Relaxed structures from a DFT study of interstitial Cr at the 90° Shockley partial in Si (Fd-3m)

They can include metastable forms and reference structures, such as a clean host or a free molecule. Learned potentials proposed many of the starting structures, and made any amorphous part.

The defect in the dipole's cell (CrSi576, net moment 2 μB), relaxed in r2SCAN:
577
Lattice="18.8433 -18.9121 -0.0004 21.0148 18.9121 -0.0003 0 0 15.3992" pbc="T T T"
Si 16.46 -12.987 0.041
Si 23.084 -12.993 0.045
Si 18.674 -12.202 0.037
Si 25.257 -12.16 0.04
Si 11.928 -9.854 0.027
Si 18.635 -9.843 -0.002
Si 7.475 -6.659 0.048
Si 9.704 -5.79 0.045
Si 31.785 -2.827 0.025
Si 30.735 3.354 0.035
Si 30.72 5.778 0.03
Si 32.95 6.658 0.039
Si 26.254 9.056 0.004
Si 21.785 9.851 -0.002
Si 28.494 9.853 0.029
Si 15.167 12.175 0.026
Si 21.754 12.211 0.033
Si 17.342 13.006 0.031
Si 23.969 12.998 0.044
Si 21.011 -16.152 0.095
Si 16.563 -15.346 0.078
Si 9.695 -3.373 0.066
Si 5.069 -2.75 0.103
Si 35.367 2.764 0.084
Si 8.649 2.898 0.129
Si 4.344 3.567 0.099
Si 17.244 15.359 0.074
Si 23.873 15.358 0.084
Si 19.422 16.164 0.085
Si 31.557 -0.465 0.201
Si 37.968 -0.388 0.168
Si 2.491 0.403 0.182
Si 35.717 0.41 0.207
Si 4.745 -0.393 0.255
Si 9.093 0.619 0.531
Si 11.361 0.63 1.427
Si 15.736 -0.396 1.699
Si 26.383 -3.627 1.826
Si 13.145 -3.475 1.826
Si 19.885 -3.545 1.842
Si 28.57 -2.901 1.831
Si 15.444 -2.742 1.826
Si 22.117 -2.74 1.84
Si 28.813 -0.552 1.8
Si 22.361 -0.388 1.798
Si 17.996 0.395 1.769
Si 24.603 0.411 1.765
Si 18.28 2.744 1.824
Si 24.956 2.752 1.847
Si 11.776 2.912 1.787
Si 20.516 3.55 1.841
Si 27.259 3.489 1.849
Si 13.99 3.598 1.808
Si 14.053 5.937 1.847
Si 21.937 -9.854 1.922
Si 15.291 -9.84 1.927
Si 28.517 -9.798 1.875
Si 17.522 -9.057 1.919
Si 24.13 -9.052 1.916
Si 30.743 -6.801 1.895
Si 17.551 -6.694 1.88
Si 24.137 -6.714 1.88
Si 26.338 -5.953 1.866
Si 13.082 -5.856 1.879
Si 19.782 -5.904 1.877
Si 32.904 -5.949 1.942
Si 20.629 5.909 1.874
Si 27.333 5.866 1.896
Si 29.597 6.618 1.948
Si 16.258 6.706 1.868
Si 22.862 6.7 1.886
Si 9.686 6.798 1.865
Si 16.28 9.05 1.904
Si 22.897 9.063 1.919
Si 11.904 9.797 1.875
Si 25.129 9.847 1.932
Si 18.477 9.856 1.914
Si 17.699 -16.143 2.011
Si 19.895 -15.351 2.012
Si 13.091 -13.017 1.97
Si 19.786 -12.997 1.968
Si 15.318 -12.21 1.96
Si 21.982 -12.205 1.964
Si 10.813 -9.029 1.954
Si 10.825 -6.624 1.958
Si 6.319 -5.889 1.978
Si 32.81 -3.608 1.983
Si 6.247 -3.516 2.015
Si 8.467 -2.65 2.027
Si 34.962 -2.749 1.992
Si 31.953 2.672 2.002
Si 5.442 2.767 2.034
Si 34.181 3.524 1.998
Si 7.569 3.66 2.042
Si 7.508 5.991 1.972
Si 29.61 9.026 1.953
Si 18.44 12.211 1.951
Si 25.107 12.217 1.964
Si 20.639 13.003 1.962
Si 20.536 15.359 2.002
Si 22.734 16.151 2.015
Si 1.422 -0.4 2.099
Si 34.597 -0.403 2.134
Si 39.032 0.411 2.088
Si 5.814 0.421 2.202
Si 32.289 0.323 2.26
Si 8.091 -0.312 2.389
Si 12.373 -0.304 3.423
Si 14.665 0.406 3.6
Si 29.633 -3.748 3.745
Si 12.023 -2.647 3.743
Si 19.059 -0.4 3.709
Si 25.624 -0.402 3.689
Si 21.305 0.41 3.728
Si 27.858 0.373 3.675
Si 14.995 2.75 3.726
Si 10.774 3.759 3.738
Si 18.633 -9.845 3.849
Si 25.221 -9.828 3.845
Si 14.166 -9.051 3.848
Si 20.847 -9.054 3.843
Si 27.418 -9.054 3.803
Si 14.193 -6.67 3.81
Si 20.872 -6.696 3.807
Si 27.413 -6.736 3.791
Si 29.629 -6.052 3.791
Si 16.446 -5.904 3.801
Si 23.084 -5.895 3.802
Si 16.543 -3.541 3.759
Si 23.178 -3.54 3.769
Si 18.802 -2.752 3.764
Si 25.397 -2.757 3.753
Si 28.366 2.696 3.787
Si 21.598 2.76 3.767
Si 17.218 3.539 3.752
Si 23.86 3.551 3.776
Si 17.323 5.896 3.788
Si 23.966 5.913 3.81
Si 10.78 6.064 3.779
Si 12.999 6.739 3.778
Si 19.538 6.699 3.802
Si 26.221 6.679 3.824
Si 13.003 9.058 3.801
Si 19.571 9.058 3.835
Si 15.194 9.849 3.826
Si 21.786 9.85 3.848
Si 21.013 -16.153 3.943
Si 16.556 -15.35 3.926
Si 16.455 -12.991 3.89
Si 23.084 -12.994 3.895
Si 18.67 -12.205 3.886
Si 25.256 -12.161 3.891
Si 11.927 -9.852 3.878
Si 7.475 -6.66 3.897
Si 9.705 -5.79 3.894
Si 9.695 -3.374 3.916
Si 31.752 -2.865 3.939
Si 35.357 2.757 3.932
Si 30.721 3.377 3.905
Si 4.345 3.567 3.948
Si 30.713 5.793 3.889
Si 32.946 6.66 3.892
Si 26.253 9.058 3.855
Si 28.495 9.852 3.878
Si 15.159 12.187 3.862
Si 21.755 12.21 3.881
Si 17.337 13.008 3.876
Si 23.971 12.996 3.893
Si 17.226 15.36 3.912
Si 23.875 15.356 3.931
Si 19.409 16.162 3.925
Si 5.071 -2.75 3.951
Si 37.94 -0.393 4.004
Si 2.497 0.403 4.027
Si 35.674 0.397 4.045
Si 8.649 2.897 3.979
Si 4.75 -0.394 4.102
Si 31.263 -0.591 4.276
Si 9.095 0.619 4.38
Si 11.361 0.63 5.276
Si 29.044 -0.612 5.377
Si 15.735 -0.395 5.554
Si 17.995 0.396 5.628
Si 24.614 0.41 5.638
Si 11.776 2.912 5.638
Si 28.519 -9.798 5.724
Si 30.732 -6.784 5.721
Si 17.552 -6.694 5.731
Si 24.156 -6.696 5.73
Si 13.081 -5.855 5.73
Si 19.784 -5.903 5.728
Si 26.362 -5.926 5.712
Si 26.42 -3.589 5.682
Si 13.144 -3.474 5.677
Si 19.888 -3.544 5.694
Si 28.635 -2.904 5.656
Si 15.443 -2.741 5.677
Si 22.122 -2.739 5.694
Si 22.369 -0.387 5.657
Si 18.281 2.745 5.677
Si 24.956 2.754 5.701
Si 27.256 3.503 5.721
Si 13.99 3.598 5.659
Si 20.517 3.55 5.696
Si 14.053 5.936 5.699
Si 20.628 5.91 5.726
Si 16.257 6.708 5.714
Si 22.862 6.7 5.74
Si 9.687 6.799 5.716
Si 16.279 9.052 5.745
Si 11.901 9.811 5.721
Si 13.091 -13.018 5.82
Si 19.789 -12.994 5.816
Si 15.319 -12.21 5.809
Si 21.985 -12.199 5.813
Si 15.292 -9.84 5.777
Si 21.944 -9.846 5.772
Si 17.523 -9.056 5.769
Si 10.813 -9.026 5.805
Si 24.14 -9.039 5.765
Si 10.825 -6.622 5.808
Si 32.91 -5.971 5.795
Si 6.32 -5.89 5.827
Si 32.848 -3.638 5.847
Si 34.182 3.522 5.847
Si 27.33 5.877 5.753
Si 7.509 5.992 5.821
Si 29.594 6.629 5.807
Si 29.609 9.033 5.806
Si 22.898 9.062 5.77
Si 25.13 9.846 5.784
Si 18.476 9.856 5.761
Si 18.44 12.21 5.795
Si 25.107 12.216 5.814
Si 20.639 13.003 5.808
Si 20.534 15.358 5.842
Si 17.701 -16.142 5.855
Si 19.897 -15.349 5.858
Si 6.248 -3.517 5.864
Si 34.983 -2.757 5.853
Si 8.467 -2.651 5.876
Si 1.423 -0.401 5.936
Si 39.032 0.41 5.915
Si 31.957 2.659 5.855
Si 5.443 2.767 5.883
Si 7.57 3.661 5.891
Si 22.733 16.15 5.858
Si 34.613 -0.41 5.996
Si 5.819 0.421 6.049
Si 32.317 0.31 6.143
Si 8.094 -0.312 6.237
Si 12.369 -0.304 7.273
Si 28.054 0.31 7.379
Si 25.752 -0.395 7.506
Si 14.659 0.407 7.451
Si 27.422 -6.728 7.639
Si 29.64 -6.048 7.637
Si 29.647 -3.745 7.603
Si 16.544 -3.539 7.609
Si 23.198 -3.53 7.619
Si 18.804 -2.751 7.615
Si 25.421 -2.738 7.603
Si 12.021 -2.646 7.593
Si 19.069 -0.399 7.564
Si 21.322 0.409 7.589
Si 28.4 2.659 7.622
Si 14.994 2.75 7.576
Si 21.602 2.76 7.621
Si 17.215 3.543 7.602
Si 23.865 3.548 7.634
Si 10.774 3.759 7.588
Si 17.321 5.9 7.636
Si 10.78 6.064 7.629
Si 12.997 6.745 7.628
Si 12.999 9.066 7.648
Si 16.462 -12.986 7.738
Si 23.086 -12.991 7.744
Si 18.676 -12.2 7.735
Si 25.257 -12.157 7.74
Si 11.93 -9.849 7.728
Si 18.639 -9.84 7.698
Si 25.225 -9.824 7.694
Si 14.168 -9.048 7.697
Si 20.853 -9.048 7.692
Si 27.42 -9.047 7.651
Si 7.474 -6.657 7.749
Si 14.194 -6.667 7.659
Si 20.881 -6.689 7.656
Si 16.448 -5.902 7.651
Si 23.095 -5.886 7.651
Si 9.704 -5.789 7.745
Si 30.721 5.798 7.739
Si 23.968 5.911 7.664
Si 19.536 6.701 7.652
Si 26.222 6.68 7.683
Si 32.952 6.665 7.741
Si 19.57 9.059 7.683
Si 26.253 9.06 7.709
Si 15.199 9.834 7.675
Si 21.785 9.851 7.697
Si 28.493 9.857 7.731
Si 15.171 12.166 7.708
Si 21.755 12.21 7.729
Si 17.344 13 7.725
Si 23.97 12.997 7.742
Si 21.015 -16.152 7.79
Si 16.565 -15.345 7.773
Si 9.694 -3.373 7.766
Si 31.779 -2.885 7.792
Si 5.07 -2.751 7.799
Si 37.975 -0.392 7.841
Si 35.37 2.761 7.778
Si 8.648 2.897 7.829
Si 30.735 3.383 7.752
Si 4.346 3.569 7.796
Si 17.252 15.352 7.763
Si 23.873 15.356 7.778
Si 19.428 16.16 7.774
Si 4.753 -0.393 7.945
Si 2.502 0.404 7.865
Si 35.726 0.407 7.874
Si 31.341 -0.604 8.163
Si 9.091 0.619 8.232
Si 11.357 0.63 9.128
Si 29.105 -0.598 9.232
Si 15.732 -0.395 9.401
Si 26.442 -3.575 9.533
Si 13.143 -3.474 9.526
Si 19.896 -3.539 9.541
Si 28.66 -2.883 9.51
Si 15.442 -2.741 9.526
Si 22.133 -2.734 9.539
Si 22.43 -0.386 9.497
Si 17.99 0.398 9.473
Si 24.707 0.397 9.471
Si 18.279 2.747 9.526
Si 24.98 2.746 9.55
Si 11.775 2.911 9.488
Si 13.988 3.599 9.508
Si 20.516 3.553 9.545
Si 14.052 5.938 9.547
Si 15.297 -9.834 9.626
Si 21.949 -9.841 9.621
Si 28.52 -9.795 9.573
Si 17.528 -9.052 9.618
Si 24.144 -9.033 9.614
Si 30.735 -6.775 9.574
Si 17.557 -6.689 9.58
Si 24.165 -6.689 9.58
Si 32.925 -5.994 9.64
Si 13.081 -5.854 9.579
Si 19.79 -5.898 9.576
Si 26.37 -5.915 9.559
Si 27.284 3.475 9.561
Si 20.627 5.912 9.575
Si 27.342 5.858 9.598
Si 16.258 6.705 9.566
Si 22.861 6.702 9.59
Si 9.686 6.801 9.565
Si 16.281 9.049 9.598
Si 22.896 9.065 9.62
Si 11.901 9.819 9.573
Si 25.128 9.849 9.636
Si 18.478 9.853 9.612
Si 18.445 12.206 9.645
Si 17.709 -16.139 9.703
Si 19.903 -15.345 9.707
Si 13.102 -13.01 9.669
Si 19.793 -12.99 9.665
Si 15.327 -12.204 9.658
Si 21.989 -12.195 9.662
Si 10.814 -9.025 9.655
Si 10.825 -6.621 9.658
Si 6.317 -5.888 9.679
Si 32.885 -3.67 9.683
Si 6.245 -3.515 9.714
Si 35.008 -2.762 9.695
Si 8.465 -2.65 9.727
Si 31.982 2.666 9.696
Si 5.441 2.768 9.733
Si 34.199 3.533 9.694
Si 7.569 3.661 9.741
Si 7.509 5.993 9.671
Si 29.6 6.629 9.655
Si 29.61 9.033 9.656
Si 25.105 12.219 9.665
Si 20.643 13.001 9.658
Si 20.542 15.356 9.694
Si 22.739 16.151 9.709
Si 1.443 -0.398 9.779
Si 34.697 -0.405 9.817
Si 39.065 0.416 9.751
Si 5.809 0.421 9.901
Si 32.443 0.334 9.953
Si 8.087 -0.312 10.089
Si 12.368 -0.304 11.123
Si 28.119 0.302 11.285
Si 14.659 0.407 11.299
Si 12.02 -2.647 11.443
Si 19.074 -0.398 11.399
Si 25.793 -0.399 11.389
Si 21.33 0.408 11.412
Si 14.993 2.751 11.425
Si 10.773 3.759 11.438
Si 18.641 -9.838 11.547
Si 25.227 -9.821 11.543
Si 14.17 -9.046 11.546
Si 20.855 -9.046 11.541
Si 27.423 -9.041 11.499
Si 14.195 -6.666 11.508
Si 20.883 -6.688 11.505
Si 27.425 -6.719 11.487
Si 29.639 -6.017 11.487
Si 16.449 -5.901 11.499
Si 23.097 -5.885 11.5
Si 29.678 -3.703 11.459
Si 16.546 -3.538 11.456
Si 23.2 -3.528 11.466
Si 18.806 -2.749 11.459
Si 25.423 -2.737 11.45
Si 28.419 2.661 11.484
Si 21.607 2.759 11.464
Si 17.215 3.543 11.452
Si 23.871 3.545 11.475
Si 17.321 5.9 11.489
Si 23.97 5.908 11.509
Si 10.779 6.064 11.477
Si 12.997 6.743 11.477
Si 19.536 6.702 11.503
Si 26.226 6.672 11.524
Si 13.002 9.064 11.495
Si 19.569 9.06 11.536
Si 15.201 9.833 11.529
Si 21.785 9.852 11.549
Si 21.013 -16.151 11.643
Si 16.575 -15.34 11.622
Si 16.468 -12.981 11.588
Si 23.086 -12.99 11.594
Si 18.68 -12.197 11.585
Si 25.258 -12.155 11.589
Si 11.932 -9.847 11.577
Si 7.473 -6.658 11.599
Si 9.703 -5.789 11.595
Si 9.693 -3.373 11.616
Si 31.833 -2.896 11.611
Si 35.384 2.767 11.625
Si 30.75 3.385 11.593
Si 4.345 3.569 11.648
Si 30.729 5.798 11.585
Si 32.958 6.668 11.59
Si 26.255 9.054 11.555
Si 28.494 9.855 11.581
Si 15.177 12.164 11.563
Si 21.753 12.212 11.582
Si 17.35 12.998 11.575
Si 23.969 12.999 11.595
Si 17.257 15.348 11.615
Si 23.872 15.359 11.632
Si 19.434 16.16 11.625
Si 5.069 -2.749 11.652
Si 38.023 -0.388 11.678
Si 2.49 0.404 11.726
Si 35.801 0.42 11.694
Si 8.647 2.897 11.679
Si 4.745 -0.393 11.802
Si 31.485 -0.6 11.896
Si 9.09 0.619 12.081
Si 29.347 -0.616 13.044
Si 11.357 0.63 12.978
Si 15.737 -0.395 13.247
Si 22.398 -0.386 13.334
Si 17.997 0.396 13.315
Si 24.658 0.401 13.303
Si 11.775 2.911 13.337
Si 28.519 -9.795 13.42
Si 30.744 -6.779 13.405
Si 17.556 -6.689 13.429
Si 24.151 -6.703 13.431
Si 13.082 -5.855 13.429
Si 19.787 -5.899 13.424
Si 26.353 -5.933 13.407
Si 26.403 -3.601 13.385
Si 13.144 -3.474 13.375
Si 19.892 -3.541 13.388
Si 28.604 -2.902 13.354
Si 15.443 -2.741 13.374
Si 22.125 -2.736 13.385
Si 18.281 2.745 13.373
Si 24.971 2.745 13.397
Si 27.275 3.474 13.408
Si 13.988 3.598 13.358
Si 20.518 3.55 13.39
Si 14.052 5.937 13.397
Si 20.629 5.91 13.423
Si 27.339 5.856 13.446
Si 16.257 6.707 13.419
Si 22.862 6.7 13.436
Si 9.687 6.8 13.414
Si 11.903 9.814 13.419
Si 13.11 -13.003 13.518
Si 19.789 -12.994 13.517
Si 15.332 -12.199 13.508
Si 21.985 -12.201 13.513
Si 15.299 -9.832 13.475
Si 21.942 -9.848 13.472
Si 17.528 -9.051 13.467
Si 10.814 -9.028 13.504
Si 24.137 -9.044 13.464
Si 10.825 -6.623 13.507
Si 32.93 -5.987 13.494
Si 6.318 -5.888 13.529
Si 32.873 -3.661 13.533
Si 35.009 -2.76 13.545
Si 32.003 2.676 13.528
Si 34.21 3.544 13.542
Si 7.509 5.993 13.52
Si 29.598 6.622 13.501
Si 29.61 9.029 13.504
Si 16.28 9.051 13.454
Si 22.897 9.063 13.469
Si 25.129 9.846 13.482
Si 18.477 9.856 13.465
Si 18.442 12.21 13.501
Si 25.106 12.217 13.514
Si 20.64 13.005 13.512
Si 17.702 -16.141 13.558
Si 19.898 -15.349 13.56
Si 6.245 -3.516 13.565
Si 8.465 -2.65 13.577
Si 1.424 -0.398 13.647
Si 34.793 -0.396 13.63
Si 39.035 0.412 13.631
Si 5.441 2.768 13.584
Si 7.569 3.661 13.591
Si 20.538 15.36 13.552
Si 22.735 16.153 13.565
Si 32.59 0.366 13.684
Si 5.809 0.421 13.753
Si 8.088 -0.312 13.94
Si 12.371 -0.304 14.972
Si 14.664 0.406 15.147
Cr 29.524 -1.466 15.228
Si 19.067 -0.4 15.249
Si 25.669 -0.398 15.239
Si 27.909 0.317 15.177
Si 27.42 -9.054 15.35
Si 27.402 -6.733 15.339
Si 16.447 -5.903 15.349
Si 23.084 -5.894 15.35
Si 29.631 -3.828 15.305
Si 16.544 -3.54 15.306
Si 23.179 -3.538 15.316
Si 18.804 -2.752 15.309
Si 25.394 -2.749 15.303
Si 12.022 -2.647 15.292
Si 21.318 0.408 15.261
Si 28.388 2.64 15.332
Si 14.995 2.75 15.274
Si 21.601 2.759 15.313
Si 17.217 3.541 15.301
Si 23.863 3.547 15.321
Si 10.774 3.76 15.288
Si 17.322 5.898 15.339
Si 10.78 6.065 15.327
Si 12.998 6.743 15.326
Si 13.002 9.064 15.345
Si 25.221 -9.827 15.394
Si 14.167 -9.05 15.396
Si 20.848 -9.052 15.391
Si 14.194 -6.669 15.358
Si 20.872 -6.694 15.355
Si 29.645 -6.118 15.351
Si 23.969 5.91 15.357
Si 19.537 6.7 15.352
Si 26.224 6.676 15.371
Si 19.57 9.059 15.386
Si 15.198 9.841 15.384
